Relaxed surfaces of CuLiO2La2Se2 (P4/nmm)

Miller indices refer to the conventional cell with roughly a = 4.1 Å, c = 17.8 Å. A slab's termination, or an adsorbate's site, needn't be the most stable one. Unless it was free, the lattice is the bulk crystal's, which may come from another functional.

A (104) slab (8 Cu, 16 La, 8 Li, 16 O and 16 Se atoms), relaxed in r2SCAN:
64
Lattice="4.074 0 0 0 24.2048 0 0 0 26.2998" pbc="T T F"
O 3.055 2.53 7.886
Li 3.055 8.588 7.883
O 3.055 14.744 7.995
Se 3.055 6.071 8.349
Se 3.055 18.21 8.325
Cu 3.055 20.593 8.53
La 3.055 0.33 8.645
La 1.018 3.47 8.608
Se 1.018 9.874 8.739
La 3.055 12.525 8.727
La 1.018 15.66 8.738
Se 1.018 21.886 8.763
Li 1.018 7.213 9.246
O 1.018 1.218 9.372
Cu 1.018 19.191 9.413
O 1.018 13.413 9.466
Li 3.055 5.928 10.824
Cu 3.055 18.024 10.773
O 3.055 24.074 10.904
O 3.055 12.068 10.977
Se 3.055 3.411 11.366
Se 3.055 15.581 11.413
La 3.055 9.753 11.582
La 3.055 21.767 11.553
La 1.018 0.761 11.76
La 1.018 12.972 11.849
Se 1.018 7.086 11.891
Se 1.018 19.132 11.902
Li 1.018 4.57 12.373
O 1.018 10.664 12.414
Cu 1.018 16.69 12.384
O 1.018 22.678 12.391
Li 3.055 3.177 13.927
O 3.055 9.275 13.909
Cu 3.055 15.263 13.916
O 3.055 21.288 13.886
Se 3.055 0.662 14.409
Se 3.055 12.821 14.398
La 3.055 6.987 14.54
La 3.055 18.981 14.451
La 1.018 10.186 14.747
La 1.018 22.2 14.717
Se 1.018 4.337 14.934
Se 1.018 16.372 14.887
O 1.018 19.884 15.323
O 1.018 7.879 15.396
Li 1.018 1.82 15.476
Cu 1.018 13.929 15.527
O 3.055 18.54 16.834
O 3.055 6.53 16.927
Cu 3.055 12.762 16.887
Li 3.055 0.535 17.054
Se 3.055 10.067 17.537
La 3.055 16.292 17.562
La 1.018 19.428 17.573
Se 3.055 22.078 17.561
La 3.055 4.278 17.692
La 1.018 7.418 17.655
Cu 1.018 11.359 17.769
Se 1.018 1.677 17.95
Se 1.018 13.743 17.975
O 1.018 17.209 18.305
O 1.018 5.218 18.414
Li 1.018 23.365 18.417

A (103) slab (8 Cu, 16 La, 8 Li, 16 O and 16 Se atoms), relaxed in r2SCAN:
64
Lattice="4.074 0 0 0 21.6724 0 0 0 29.0656" pbc="T T F"
O 3.055 8.119 7.907
Se 3.055 11.708 7.885
La 1.018 9.147 8.481
Li 3.055 2.133 8.684
La 3.055 6.074 9.004
Cu 1.018 12.312 8.966
Se 1.018 3.504 9.375
O 3.055 17.881 9.466
Se 3.055 21.413 9.5
O 1.018 7.072 9.607
La 1.018 18.899 10.054
Li 1.018 0.988 10.243
Cu 3.055 11.722 10.355
La 3.055 15.795 10.471
O 1.018 16.75 11.089
Se 1.018 13.265 11.172
O 3.055 5.976 11.31
Se 3.055 9.466 11.264
Cu 1.018 10.862 11.82
La 1.018 6.99 12.025
Li 3.055 21.595 11.97
La 3.055 3.776 12.24
O 3.055 15.631 12.792
Se 3.055 19.18 12.82
Se 1.018 1.204 12.882
O 1.018 4.801 12.937
La 1.018 16.624 13.521
La 3.055 13.429 13.748
Li 1.018 20.455 13.674
Cu 3.055 9.53 13.771
Se 1.018 10.866 14.408
O 1.018 14.446 14.464
O 3.055 3.626 14.602
Se 3.055 7.206 14.657
La 1.018 4.643 15.318
Cu 1.018 8.543 15.294
Li 3.055 19.289 15.392
La 3.055 1.448 15.544
O 3.055 13.271 16.128
Se 3.055 16.868 16.184
Se 1.018 20.565 16.245
O 1.018 2.441 16.273
La 1.018 14.296 16.826
La 3.055 11.082 17.04
Li 1.018 18.149 17.095
Cu 3.055 7.21 17.246
Se 1.018 8.607 17.801
O 1.018 12.096 17.756
Se 3.055 4.807 17.893
O 3.055 1.322 17.977
La 1.018 2.278 18.594
Cu 1.018 6.35 18.711
Li 3.055 17.085 18.823
La 3.055 20.846 19.011
O 3.055 11 19.458
O 1.018 0.191 19.6
Se 1.018 18.332 19.566
Se 3.055 14.568 19.691
Cu 3.055 5.76 20.099
La 1.018 11.998 20.061
Li 1.018 15.939 20.382
La 3.055 8.925 20.584
Se 1.018 6.364 21.18
O 1.018 9.954 21.158

A (102) slab (6 Cu, 12 La, 6 Li, 12 O and 12 Se atoms), relaxed in r2SCAN:
48
Lattice="4.074 0 0 0 19.6648 0 0 0 25.9999" pbc="T T F"
La 3.055 1.382 8.012
La 3.055 11.356 8.057
O 1.018 2.372 8.203
O 1.018 12.335 8.286
Li 3.055 7.506 8.402
Se 1.018 8.956 8.775
Se 1.018 18.725 8.863
Cu 3.055 17.49 9.063
Se 3.055 15.199 9.61
Se 3.055 5.368 9.664
O 3.055 1.84 10.165
Li 1.018 6.732 10.18
O 3.055 11.751 10.225
Cu 1.018 16.466 10.394
La 1.018 3.043 10.562
La 1.018 12.955 10.651
La 3.055 19.568 11.625
La 3.055 9.795 11.653
O 1.018 1.072 12.033
Cu 3.055 15.836 12.009
Li 3.055 6.016 12.079
O 1.018 10.964 12.058
Se 1.018 7.457 12.707
Se 1.018 17.234 12.751
Se 3.055 13.656 13.249
Se 3.055 3.768 13.293
O 3.055 0.261 13.941
Li 1.018 5.208 13.921
O 3.055 10.152 13.967
Cu 1.018 15.053 13.991
La 1.018 1.429 14.347
La 1.018 11.321 14.375
La 3.055 17.935 15.349
La 3.055 8.182 15.438
Cu 3.055 14.423 15.606
Li 3.055 4.493 15.82
O 1.018 9.385 15.835
O 1.018 19.138 15.775
Se 1.018 5.857 16.336
Se 1.018 15.691 16.39
Cu 1.018 13.399 16.937
Se 3.055 12.165 17.137
Se 3.055 2.268 17.225
Li 1.018 3.718 17.598
O 3.055 18.554 17.714
O 3.055 8.852 17.797
La 1.018 19.533 17.943
La 1.018 9.843 17.988

A (118) slab (12 Cu, 24 La, 12 Li, 24 O and 24 Se atoms), relaxed in r2SCAN:
96
Lattice="5.7615 0 0 0 29.1793 0 0 0 25.1435" pbc="T T F"
Se 0 1.019 7.806
Se 0 15.641 7.88
Li 1.296 3.138 8.091
Li 4.466 3.138 8.091
La 0 8.834 8.132
La 0 23.269 8.118
O 1.344 25.114 8.183
O 4.417 25.114 8.183
Se 0 5.355 8.321
O 1.348 10.684 8.252
O 4.413 10.684 8.252
Se 0 19.76 8.423
La 0 26.893 8.428
La 0 12.447 8.564
Cu 1.212 17.623 8.655
Cu 4.549 17.623 8.655
Se 2.881 13.494 9.699
Se 2.881 27.926 9.68
Li 1.46 0.88 9.787
Li 4.301 0.88 9.787
La 2.881 6.346 9.842
O 1.453 8.291 9.824
O 4.309 8.291 9.824
O 1.452 22.737 9.817
O 4.31 22.737 9.817
La 2.881 20.784 9.898
La 2.881 24.714 9.898
La 2.881 10.265 9.956
Cu 1.321 15.421 9.967
Cu 4.44 15.421 9.967
Se 2.881 3.045 10.11
Se 2.881 17.507 10.336
Se 0 25.754 11.344
Se 0 11.215 11.415
La 0 4.106 11.528
La 0 18.61 11.621
O 1.44 6.011 11.653
O 4.322 6.011 11.653
La 0 7.903 11.723
Cu 1.422 13.268 11.683
Cu 4.34 13.268 11.683
O 1.445 20.513 11.73
O 4.316 20.513 11.73
La 0 22.383 11.729
Li 1.44 27.858 11.72
Li 4.322 27.858 11.72
Se 0 0.751 12.019
Se 0 15.286 12.132
Se 2.881 8.944 13.011
Se 2.881 23.479 13.125
La 2.881 1.848 13.414
O 1.435 3.718 13.413
O 4.326 3.718 13.413
La 2.881 16.327 13.421
Li 1.441 25.551 13.424
Li 4.321 25.551 13.424
La 2.881 5.62 13.522
Cu 1.459 10.963 13.46
Cu 4.303 10.963 13.46
O 1.441 18.219 13.49
O 4.321 18.219 13.49
La 2.881 20.125 13.615
Se 2.881 13.015 13.729
Se 2.881 27.655 13.799
Se 0 6.723 14.808
Se 0 21.185 15.034
La 0 3.446 15.245
Cu 1.559 8.809 15.176
Cu 4.202 8.809 15.176
La 0 13.965 15.187
La 0 28.695 15.246
O 1.429 1.493 15.327
O 4.332 1.493 15.327
O 1.428 15.939 15.32
O 4.334 15.939 15.32
La 0 17.885 15.302
Se 0 10.736 15.444
Li 1.42 23.35 15.357
Li 4.341 23.35 15.357
Se 0 25.484 15.463
Cu 1.668 6.607 16.489
Cu 4.093 6.607 16.489
La 2.881 11.783 16.579
Se 2.881 4.471 16.72
La 2.881 26.517 16.715
Se 2.881 18.875 16.823
O 1.533 13.546 16.892
O 4.229 13.546 16.892
La 2.881 0.961 17.026
La 2.881 15.396 17.011
O 1.537 28.295 16.961
O 4.225 28.295 16.961
Li 1.585 21.092 17.053
Li 4.176 21.092 17.053
Se 2.881 8.589 17.264
Se 2.881 23.211 17.337
